Ag2Au2SnGeO4 (C2)

Ag2Au2SnGeO4 was built from AgAuPbO2 (C2/c; itself a constructed crystal) by replacing Pb by Sn, then replacing Sn by Ge, then making a 1 + 1 superlattice of Ge and Sn (001) planes (on the ordered crystal's own axes).

Method
r2SCAN: meta-GGA DFT (VASP), gave the structure
HSE06: hybrid DFT (VASP), at the r2SCAN geometry
PBEsol: plane-wave DFT (VASP), relaxed for itself

Computing times, on virtual CPUs of a shared AMD EPYC server
Method | k-points | One run
r2SCAN (VASP) | 6×5×5 | not given
r2SCAN (GPAW) | 6×5×5 | 5.7 min on 8 CPUs
PBEsol (VASP) | 6×5×5 | not given
r2SCAN+rVV10 (VASP) | 6×5×5 | not given
TASK (VASP) | 6×5×5 | not given
DD-RSH-CAM (VASP) | 3×3×3 | not given
HSE06 (VASP) | 3×3×3 | not given
One run is the wall time to compute the 10-atom cell from scratch, at fixed geometry with those k-points, plus any analysis of its bands, orbitals and charges, which differs between methods. One run of DD-RSH-CAM (VASP) leaves out the run for its permittivity.

Properties
Band gap (eV): r2SCAN gives 1.09, HSE06 gives 1.69, PBEsol gives 0.55
Formation energy (eV/atom): r2SCAN gives −0.621, PBEsol gives −0.567
Volume per atom (Å³): r2SCAN gives 16.44, PBEsol gives 15.81
Harmonic-mean electron mass (m_e): r2SCAN gives 0.550, PBEsol gives 0.501
Harmonic-mean hole mass (m_e): PBEsol gives 0.41

In r2SCAN the gap is indirect; the valence edge is mainly Au d and O p.

Stability
At 0 K, the machine-learned potential SevenNet-l3i5 finds no imaginary vibration in a supercell of 80 atoms.

Structure
The crystal is monoclinic (C2). Its primitive cell in fractional coordinates:
a, b, c = 5.764, 6.09, 6.09 Å; α, β, γ = 96.93°, 65.2°, 65.2°
O 0.7509 0.2765 0.3718
O 0.2594 0.734 0.6317
O 0.7491 0.6282 0.7235
O 0.2406 0.3683 0.266
Ag 0.0126 0.9968 0.4933
Ag 0.4874 0.5067 0.0032
Au 0.9985 0.0077 0.9999
Au 0.5015 0.0001 0.9923
Sn 0.25 0.3877 0.6123
Ge 0.75 0.5939 0.4061

Sn has 4 O at 2.12 to 2.35 Å; Ge has 4 O at 1.92 to 2.25 Å.